Relaxed surfaces of LiNbGeO5 (Pnma)

Miller indices refer to the conventional cell with roughly a = 7.5 Å, b = 6.7 Å, c = 7.8 Å. A slab's termination, or an adsorbate's site, needn't be the most stable one. Unless it was free, the lattice is the bulk crystal's, which may come from another functional.

A (102) slab (12 Ge, 12 Li, 12 Nb and 60 O atoms), relaxed in r2SCAN with the first 40 atoms held:
96
Lattice="6.7141 0 0 0 17.2603 0 0 0 24.9317" pbc="T T F"
O 0.268 3.386 10.474
O 3.089 3.386 10.474
O 5.036 16.866 10.591
Li 0 8.63 10.774
Li 3.357 8.63 10.774
O 1.679 0.395 10.957
O 3.625 13.875 11.074
O 6.446 13.875 11.074
O 1.679 9.921 11.401
Nb 1.679 14.002 11.477
O 5.036 4.833 11.749
O 5.036 2.203 11.843
O 0.268 7 11.923
O 3.089 7 11.923
Ge 5.036 13.475 12.008
Ge 5.036 0.477 12.115
Nb 5.036 6.605 12.073
O 5.036 8.898 12.267
O 5.036 11.738 12.27
Li 0 3.496 12.466
Li 3.357 3.496 12.466
O 1.679 12.515 12.662
O 1.679 15.355 12.665
Ge 1.679 6.515 12.816
Nb 1.679 0.388 12.858
Ge 1.679 10.778 12.924
O 3.625 17.253 13.009
O 6.446 17.253 13.009
O 1.679 4.789 13.089
O 1.679 2.159 13.182
Nb 5.036 10.251 13.455
O 5.036 14.332 13.53
O 0.268 10.378 13.858
O 3.089 10.378 13.858
O 5.036 6.598 13.974
Li 0 15.623 14.158
Li 3.357 15.623 14.158
O 1.679 7.387 14.341
O 3.625 3.607 14.458
O 6.446 3.607 14.458
O 1.673 10.612 7.617
O 3.509 6.837 7.713
O 6.549 6.845 7.704
Li 3.089 1.935 7.806
O 1.818 3.189 7.921
O 4.975 15.288 8.33
O 3.087 0.113 8.448
Nb 1.671 6.92 8.371
O 0.248 0.032 8.501
Ge 5.032 6.487 8.562
O 4.922 1.94 8.813
O 5.035 12.645 8.768
Nb 5.074 16.99 8.772
O 5.037 4.756 8.857
Li 3.598 13.916 9.085
Li 6.489 13.873 9.09
Nb 1.673 10.723 9.345
Ge 5.032 11.09 9.345
O 1.674 8.325 9.422
Ge 1.696 16.834 9.384
Ge 1.673 3.736 9.497
O 1.653 5.562 9.573
O 3.637 10.177 9.624
O 6.424 10.172 9.623
O 1.709 15.124 9.693
O 1.661 12.513 9.754
Nb 5.028 3.277 10.053
O 5.034 7.304 10.111
O 1.677 16.949 14.821
Nb 1.671 3.716 14.879
O 5.066 9.129 15.238
O 5.018 11.74 15.178
O 0.28 14.076 15.308
O 3.067 14.081 15.309
O 5.01 1.43 15.359
Ge 5.031 3.257 15.435
Ge 5.053 7.419 15.548
O 5.031 15.928 15.51
Ge 1.675 13.163 15.587
Nb 5.03 13.53 15.587
Li 0.241 10.337 15.847
Li 3.132 10.38 15.842
O 1.68 2.237 16.075
O 1.565 5.052 16.118
Nb 1.717 7.263 16.16
O 1.678 11.608 16.164
Ge 1.675 0.506 16.37
O 3.605 6.961 16.43
O 6.444 6.879 16.484
Nb 5.028 0.073 16.561
O 1.618 8.964 16.602
O 5.175 3.803 17.011
Li 6.446 5.058 17.125
O 3.192 0.147 17.227
O 0.152 0.156 17.219
O 5.03 13.641 17.315

A (102) slab (12 Ge, 12 Li, 12 Nb and 60 O atoms), relaxed in r2SCAN with the first 63 atoms held:
96
Lattice="6.7141 0 0 0 17.2603 0 0 0 24.9317" pbc="T T F"
O 1.673 10.612 6.367
O 3.509 6.837 6.463
O 6.549 6.845 6.454
Li 3.089 1.935 6.556
O 1.818 3.189 6.671
Nb 1.671 6.92 7.121
O 4.975 15.288 7.08
O 3.087 0.113 7.198
O 0.248 0.032 7.251
Ge 5.032 6.487 7.312
O 5.035 12.645 7.518
Nb 5.074 16.99 7.522
O 4.922 1.94 7.563
O 5.037 4.756 7.607
Li 3.598 13.916 7.835
Li 6.489 13.873 7.84
Nb 1.673 10.723 8.095
Ge 5.032 11.09 8.095
Ge 1.696 16.834 8.134
Ge 1.673 3.736 8.247
O 1.674 8.325 8.172
O 1.653 5.562 8.323
O 3.637 10.177 8.374
O 6.424 10.172 8.373
O 1.709 15.124 8.443
O 1.661 12.513 8.504
Nb 5.028 3.277 8.803
O 5.034 7.304 8.861
O 0.268 3.386 9.224
O 3.089 3.386 9.224
O 5.036 16.866 9.341
Li 0 8.63 9.524
Li 3.357 8.63 9.524
O 1.679 0.395 9.707
O 3.625 13.875 9.824
O 6.446 13.875 9.824
O 1.679 9.921 10.151
Nb 1.679 14.002 10.227
O 5.036 4.833 10.499
O 5.036 2.203 10.593
O 0.268 7 10.673
O 3.089 7 10.673
Nb 5.036 6.605 10.823
Ge 5.036 13.475 10.758
Ge 5.036 0.477 10.865
O 5.036 8.898 11.017
O 5.036 11.738 11.02
Li 0 3.496 11.216
Li 3.357 3.496 11.216
O 1.679 12.515 11.412
O 1.679 15.355 11.415
Nb 1.679 0.388 11.608
Ge 1.679 6.515 11.566
Ge 1.679 10.778 11.674
O 1.679 4.789 11.839
O 3.625 17.253 11.759
O 6.446 17.253 11.759
O 1.679 2.159 11.932
Nb 5.036 10.251 12.205
O 5.036 14.332 12.28
O 0.268 10.378 12.608
O 3.089 10.378 12.608
O 5.036 6.598 12.724
Li 3.472 15.539 12.772
Li 6.593 15.544 12.782
O 1.636 7.532 12.997
O 6.453 3.593 13.136
O 3.59 3.677 13.224
Nb 1.656 3.731 13.63
O 1.672 16.989 13.56
O 5.027 11.756 13.936
O 5.048 9.148 13.983
O 3.073 14.091 14.041
O 4.976 1.459 14.066
Ge 5.036 3.286 14.138
O 0.266 14.098 14.062
Ge 5.027 7.438 14.282
Ge 1.67 13.191 14.323
O 5.017 15.932 14.252
Nb 5.026 13.538 14.372
Li 0.223 10.383 14.595
Li 3.121 10.406 14.587
O 1.664 2.268 14.837
O 1.521 5.109 14.825
Nb 1.681 7.317 14.825
O 1.672 11.638 14.903
Ge 1.661 0.529 15.108
O 3.559 6.977 15.124
O 6.426 6.925 15.218
Nb 5.009 0.102 15.273
O 1.605 8.998 15.331
O 5.211 3.836 15.709
O 0.125 0.191 15.946
Li 6.456 5.103 15.868
O 3.183 0.176 15.964
O 5.014 13.619 16.098

A (102) slab with H added as an adsorbate (12 Ge, 1 H, 12 Li, 12 Nb and 60 O atoms, net moment 1 μB), relaxed in r2SCAN with the first 63 atoms held:
97
Lattice="6.7141 0 0 0 17.2603 0 0 0 24.9317" pbc="T T F"
O 1.673 10.612 6.367
O 3.509 6.837 6.463
O 6.549 6.845 6.454
Li 3.089 1.935 6.556
O 1.818 3.189 6.671
Nb 1.671 6.92 7.121
O 4.975 15.288 7.08
O 3.087 0.113 7.198
O 0.248 0.032 7.251
Ge 5.032 6.487 7.312
O 5.035 12.645 7.518
Nb 5.074 16.99 7.522
O 4.922 1.94 7.563
O 5.037 4.756 7.607
Li 3.598 13.916 7.835
Li 6.489 13.873 7.84
Nb 1.673 10.723 8.095
Ge 5.032 11.09 8.095
Ge 1.696 16.834 8.134
Ge 1.673 3.736 8.247
O 1.674 8.325 8.172
O 1.653 5.562 8.323
O 3.637 10.177 8.374
O 6.424 10.172 8.373
O 1.709 15.124 8.443
O 1.661 12.513 8.504
Nb 5.028 3.277 8.803
O 5.034 7.304 8.861
O 0.268 3.386 9.224
O 3.089 3.386 9.224
O 5.036 16.866 9.341
Li 0 8.63 9.524
Li 3.357 8.63 9.524
O 1.679 0.395 9.707
O 3.625 13.875 9.824
O 6.446 13.875 9.824
O 1.679 9.921 10.151
Nb 1.679 14.002 10.227
O 5.036 4.833 10.499
O 5.036 2.203 10.593
O 0.268 7 10.673
O 3.089 7 10.673
Nb 5.036 6.605 10.823
Ge 5.036 13.475 10.758
Ge 5.036 0.477 10.865
O 5.036 8.898 11.017
O 5.036 11.738 11.02
Li 0 3.496 11.216
Li 3.357 3.496 11.216
O 1.679 12.515 11.412
O 1.679 15.355 11.415
Nb 1.679 0.388 11.608
Ge 1.679 6.515 11.566
Ge 1.679 10.778 11.674
O 1.679 4.789 11.839
O 3.625 17.253 11.759
O 6.446 17.253 11.759
O 1.679 2.159 11.932
Nb 5.036 10.251 12.205
O 5.036 14.332 12.28
O 0.268 10.378 12.608
O 3.089 10.378 12.608
O 5.036 6.598 12.724
Li 0 15.703 12.809
Li 3.347 15.708 12.803
O 1.663 7.436 13.037
O 6.438 3.435 13.251
O 3.618 3.473 13.253
O 1.675 16.946 13.503
Nb 1.67 3.638 13.622
O 5.029 16.249 13.819
O 5.047 9.231 13.966
O 0.284 14.223 14.042
O 3.04 14.254 14.035
Ge 5.02 3.12 14.222
Ge 1.673 13.27 14.223
Ge 5.161 7.487 14.255
Nb 5.017 13.93 14.311
O 4.97 12.151 14.356
Li 0.433 10.289 14.612
Li 3.133 10.429 14.636
O 1.628 5.026 14.774
O 1.695 11.732 14.826
O 5.033 1.543 14.912
O 1.673 2.161 14.869
Nb 1.904 7.392 14.933
Ge 1.673 0.406 15.113
O 3.783 6.897 15.181
O 6.566 7.069 15.19
O 1.84 9.122 15.357
O 5.083 4.33 15.542
H 4.376 4.997 15.455
Nb 5.029 16.902 15.46
Li 6.698 5.306 15.766
O 5.021 14.906 15.94
O 0.211 17.135 15.933
O 3.135 17.138 15.934

A (102) slab with H added as an adsorbate (12 Ge, 1 H, 12 Li, 12 Nb and 60 O atoms, net moment 1 μB), relaxed in r2SCAN with the first 63 atoms held:
97
Lattice="6.7141 0 0 0 17.2603 0 0 0 24.9317" pbc="T T F"
O 1.673 10.612 6.367
O 3.509 6.837 6.463
O 6.549 6.845 6.454
Li 3.089 1.935 6.556
O 1.818 3.189 6.671
Nb 1.671 6.92 7.121
O 4.975 15.288 7.08
O 3.087 0.113 7.198
O 0.248 0.032 7.251
Ge 5.032 6.487 7.312
O 5.035 12.645 7.518
Nb 5.074 16.99 7.522
O 4.922 1.94 7.563
O 5.037 4.756 7.607
Li 3.598 13.916 7.835
Li 6.489 13.873 7.84
Nb 1.673 10.723 8.095
Ge 5.032 11.09 8.095
Ge 1.696 16.834 8.134
Ge 1.673 3.736 8.247
O 1.674 8.325 8.172
O 1.653 5.562 8.323
O 3.637 10.177 8.374
O 6.424 10.172 8.373
O 1.709 15.124 8.443
O 1.661 12.513 8.504
Nb 5.028 3.277 8.803
O 5.034 7.304 8.861
O 0.268 3.386 9.224
O 3.089 3.386 9.224
O 5.036 16.866 9.341
Li 0 8.63 9.524
Li 3.357 8.63 9.524
O 1.679 0.395 9.707
O 3.625 13.875 9.824
O 6.446 13.875 9.824
O 1.679 9.921 10.151
Nb 1.679 14.002 10.227
O 5.036 4.833 10.499
O 5.036 2.203 10.593
O 0.268 7 10.673
O 3.089 7 10.673
Nb 5.036 6.605 10.823
Ge 5.036 13.475 10.758
Ge 5.036 0.477 10.865
O 5.036 8.898 11.017
O 5.036 11.738 11.02
Li 0 3.496 11.216
Li 3.357 3.496 11.216
O 1.679 12.515 11.412
O 1.679 15.355 11.415
Nb 1.679 0.388 11.608
Ge 1.679 6.515 11.566
Ge 1.679 10.778 11.674
O 1.679 4.789 11.839
O 3.625 17.253 11.759
O 6.446 17.253 11.759
O 1.679 2.159 11.932
Nb 5.036 10.251 12.205
O 5.036 14.332 12.28
O 0.268 10.378 12.608
O 3.089 10.378 12.608
O 5.036 6.598 12.724
Li 3.395 15.565 12.85
Li 6.654 15.585 12.887
O 1.638 7.538 12.993
O 6.452 3.62 13.135
O 3.587 3.71 13.223
Nb 1.654 3.744 13.633
O 1.665 16.982 13.567
O 5.035 11.877 13.883
O 5.043 9.177 13.981
Ge 1.642 13.091 14.035
O 4.965 1.502 14.053
Ge 5.033 3.326 14.136
O 3.106 14.135 14.186
O 5.006 15.994 14.238
Ge 5.028 7.463 14.273
Nb 5.017 13.622 14.312
O 0.185 14.148 14.303
Li 2.999 10.445 14.629
Li 0.332 10.46 14.652
O 1.665 2.273 14.827
O 1.519 5.12 14.832
Nb 1.686 7.326 14.82
Ge 1.657 0.534 15.11
O 3.565 6.99 15.117
O 1.692 11.732 15.084
O 6.427 6.947 15.209
Nb 5.003 0.155 15.269
O 1.614 9.006 15.332
O 5.211 3.859 15.714
O 0.116 0.225 15.95
Li 6.451 5.132 15.863
O 3.18 0.202 15.974
O 4.887 13.655 16.236
H 4.04 13.577 16.684

A (102) slab (12 Ge, 12 Li, 12 Nb and 60 O atoms), relaxed in r2SCAN with the first 63 atoms held:
96
Lattice="6.7141 0 0 0 17.2603 0 0 0 24.9317" pbc="T T F"
O 1.673 10.612 6.367
O 3.509 6.837 6.463
O 6.549 6.845 6.454
Li 3.089 1.935 6.556
O 1.818 3.189 6.671
Nb 1.671 6.92 7.121
O 4.975 15.288 7.08
O 3.087 0.113 7.198
O 0.248 0.032 7.251
Ge 5.032 6.487 7.312
O 5.035 12.645 7.518
Nb 5.074 16.99 7.522
O 4.922 1.94 7.563
O 5.037 4.756 7.607
Li 3.598 13.916 7.835
Li 6.489 13.873 7.84
Nb 1.673 10.723 8.095
Ge 5.032 11.09 8.095
Ge 1.696 16.834 8.134
Ge 1.673 3.736 8.247
O 1.674 8.325 8.172
O 1.653 5.562 8.323
O 3.637 10.177 8.374
O 6.424 10.172 8.373
O 1.709 15.124 8.443
O 1.661 12.513 8.504
Nb 5.028 3.277 8.803
O 5.034 7.304 8.861
O 0.268 3.386 9.224
O 3.089 3.386 9.224
O 5.036 16.866 9.341
Li 0 8.63 9.524
Li 3.357 8.63 9.524
O 1.679 0.395 9.707
O 3.625 13.875 9.824
O 6.446 13.875 9.824
O 1.679 9.921 10.151
Nb 1.679 14.002 10.227
O 5.036 4.833 10.499
O 5.036 2.203 10.593
O 0.268 7 10.673
O 3.089 7 10.673
Nb 5.036 6.605 10.823
Ge 5.036 13.475 10.758
Ge 5.036 0.477 10.865
O 5.036 8.898 11.017
O 5.036 11.738 11.02
Li 0 3.496 11.216
Li 3.357 3.496 11.216
O 1.679 12.515 11.412
O 1.679 15.355 11.415
Nb 1.679 0.388 11.608
Ge 1.679 6.515 11.566
Ge 1.679 10.778 11.674
O 1.679 4.789 11.839
O 3.625 17.253 11.759
O 6.446 17.253 11.759
O 1.679 2.159 11.932
Nb 5.036 10.251 12.205
O 5.036 14.332 12.28
O 0.268 10.378 12.608
O 3.089 10.378 12.608
O 5.036 6.598 12.724
Li 3.365 15.685 12.794
Li 6.696 15.693 12.806
O 1.659 7.569 12.974
O 6.451 3.416 13.222
O 3.58 3.482 13.271
O 1.672 16.954 13.506
Nb 1.654 3.627 13.667
O 5.023 16.163 13.81
O 5.055 9.201 13.965
O 0.294 14.207 14.033
O 3.044 14.202 14.013
Ge 1.67 13.25 14.246
Ge 5.019 3.185 14.289
Ge 5.047 7.46 14.273
O 5.022 12.1 14.329
Nb 5.026 13.908 14.327
Li 0.265 10.395 14.627
Li 3.065 10.413 14.623
O 4.986 1.447 14.694
O 1.534 5.114 14.767
Nb 1.71 7.333 14.798
O 1.656 2.163 14.891
O 1.666 11.708 14.851
Ge 1.66 0.398 15.124
O 3.583 7.05 15.127
O 6.46 7.01 15.202
O 1.637 9.034 15.287
Nb 5.011 16.956 15.398
O 5.112 4.167 15.644
Li 6.518 5.178 15.808
O 5.015 14.839 15.931
O 0.184 17.142 15.929
O 3.122 17.124 15.941

A (102) slab (12 Ge, 12 Li, 12 Nb and 60 O atoms), relaxed in HSE06+D4 with the first 63 atoms held:
96
Lattice="6.7141 0 0 0 17.2603 0 0 0 24.9317" pbc="T T F"
O 1.673 10.612 6.367
O 3.509 6.837 6.463
O 6.549 6.845 6.454
Li 3.089 1.935 6.556
O 1.818 3.189 6.671
Nb 1.671 6.92 7.121
O 4.975 15.288 7.08
O 3.087 0.113 7.198
O 0.248 0.032 7.251
Ge 5.032 6.487 7.312
O 5.035 12.645 7.518
Nb 5.074 16.99 7.522
O 4.922 1.94 7.563
O 5.037 4.756 7.607
Li 3.598 13.916 7.835
Li 6.489 13.873 7.84
Nb 1.673 10.723 8.095
Ge 5.032 11.09 8.095
Ge 1.696 16.834 8.134
Ge 1.673 3.736 8.247
O 1.674 8.325 8.172
O 1.653 5.562 8.323
O 3.637 10.177 8.374
O 6.424 10.172 8.373
O 1.709 15.124 8.443
O 1.661 12.513 8.504
Nb 5.028 3.277 8.803
O 5.034 7.304 8.861
O 0.268 3.386 9.224
O 3.089 3.386 9.224
O 5.036 16.866 9.341
Li 0 8.63 9.524
Li 3.357 8.63 9.524
O 1.679 0.395 9.707
O 3.625 13.875 9.824
O 6.446 13.875 9.824
O 1.679 9.921 10.151
Nb 1.679 14.002 10.227
O 5.036 4.833 10.499
O 5.036 2.203 10.593
O 0.268 7 10.673
O 3.089 7 10.673
Nb 5.036 6.605 10.823
Ge 5.036 13.475 10.758
Ge 5.036 0.477 10.865
O 5.036 8.898 11.017
O 5.036 11.738 11.02
Li 0 3.496 11.216
Li 3.357 3.496 11.216
O 1.679 12.515 11.412
O 1.679 15.355 11.415
Nb 1.679 0.388 11.608
Ge 1.679 6.515 11.566
Ge 1.679 10.778 11.674
O 1.679 4.789 11.839
O 3.625 17.253 11.759
O 6.446 17.253 11.759
O 1.679 2.159 11.932
Nb 5.036 10.251 12.205
O 5.036 14.332 12.28
O 0.268 10.378 12.608
O 3.089 10.378 12.608
O 5.036 6.598 12.724
Li 3.482 15.538 12.754
Li 6.584 15.543 12.763
O 1.638 7.525 12.992
O 6.463 3.596 13.115
O 3.581 3.672 13.203
O 1.672 17.008 13.537
Nb 1.656 3.735 13.607
O 5.027 11.764 13.895
O 4.981 1.468 14.04
O 5.05 9.15 13.956
O 0.262 14.089 14.025
O 3.078 14.082 14.006
Ge 5.036 3.291 14.098
O 5.016 15.947 14.238
Ge 5.026 7.445 14.268
Ge 1.67 13.197 14.28
Nb 5.026 13.534 14.332
Li 0.248 10.387 14.57
Li 3.095 10.413 14.56
O 1.662 2.283 14.807
O 1.52 5.116 14.779
Nb 1.682 7.32 14.807
O 1.672 11.649 14.863
Ge 1.661 0.55 15.08
O 3.553 6.998 15.101
Nb 5.01 0.116 15.233
O 6.432 6.932 15.19
O 1.6 8.989 15.301
O 5.215 3.852 15.661
Li 6.449 5.111 15.805
O 0.119 0.207 15.897
O 3.191 0.196 15.915
O 5.016 13.614 16.045

A (102) slab with H added as an adsorbate (12 Ge, 1 H, 12 Li, 12 Nb and 60 O atoms, net moment 1 μB), relaxed in HSE06+D4 with the first 63 atoms held:
97
Lattice="6.7141 0 0 0 17.2603 0 0 0 24.9317" pbc="T T F"
O 1.673 10.612 6.367
O 3.509 6.837 6.463
O 6.549 6.845 6.454
Li 3.089 1.935 6.556
O 1.818 3.189 6.671
Nb 1.671 6.92 7.121
O 4.975 15.288 7.08
O 3.087 0.113 7.198
O 0.248 0.032 7.251
Ge 5.032 6.487 7.312
O 5.035 12.645 7.518
Nb 5.074 16.99 7.522
O 4.922 1.94 7.563
O 5.037 4.756 7.607
Li 3.598 13.916 7.835
Li 6.489 13.873 7.84
Nb 1.673 10.723 8.095
Ge 5.032 11.09 8.095
Ge 1.696 16.834 8.134
Ge 1.673 3.736 8.247
O 1.674 8.325 8.172
O 1.653 5.562 8.323
O 3.637 10.177 8.374
O 6.424 10.172 8.373
O 1.709 15.124 8.443
O 1.661 12.513 8.504
Nb 5.028 3.277 8.803
O 5.034 7.304 8.861
O 0.268 3.386 9.224
O 3.089 3.386 9.224
O 5.036 16.866 9.341
Li 0 8.63 9.524
Li 3.357 8.63 9.524
O 1.679 0.395 9.707
O 3.625 13.875 9.824
O 6.446 13.875 9.824
O 1.679 9.921 10.151
Nb 1.679 14.002 10.227
O 5.036 4.833 10.499
O 5.036 2.203 10.593
O 0.268 7 10.673
O 3.089 7 10.673
Nb 5.036 6.605 10.823
Ge 5.036 13.475 10.758
Ge 5.036 0.477 10.865
O 5.036 8.898 11.017
O 5.036 11.738 11.02
Li 0 3.496 11.216
Li 3.357 3.496 11.216
O 1.679 12.515 11.412
O 1.679 15.355 11.415
Nb 1.679 0.388 11.608
Ge 1.679 6.515 11.566
Ge 1.679 10.778 11.674
O 1.679 4.789 11.839
O 3.625 17.253 11.759
O 6.446 17.253 11.759
O 1.679 2.159 11.932
Nb 5.036 10.251 12.205
O 5.036 14.332 12.28
O 0.268 10.378 12.608
O 3.089 10.378 12.608
O 5.036 6.598 12.724
Li 3.349 15.719 12.79
Li 6.712 15.715 12.796
O 1.651 7.425 13.025
O 6.445 3.443 13.225
O 3.611 3.481 13.233
O 1.675 16.957 13.478
Nb 1.669 3.648 13.6
O 5.029 16.266 13.791
O 5.045 9.236 13.93
O 0.282 14.241 14.016
O 3.046 14.268 14.009
Ge 5.022 3.134 14.183
Ge 5.157 7.495 14.241
Ge 1.673 13.303 14.202
Nb 5.02 13.96 14.296
O 4.981 12.203 14.375
Li 0.464 10.303 14.599
Li 3.085 10.432 14.623
O 1.618 5.012 14.75
O 1.672 2.171 14.83
O 1.691 11.762 14.784
O 5.032 1.552 14.858
Nb 1.91 7.414 14.923
Ge 1.673 0.426 15.082
O 3.784 6.909 15.161
O 6.562 7.084 15.153
O 1.827 9.138 15.336
H 4.384 5.001 15.435
Nb 5.029 16.933 15.41
O 5.09 4.334 15.503
Li 6.69 5.329 15.703
O 5.022 14.946 15.903
O 0.201 17.16 15.882
O 3.144 17.163 15.883
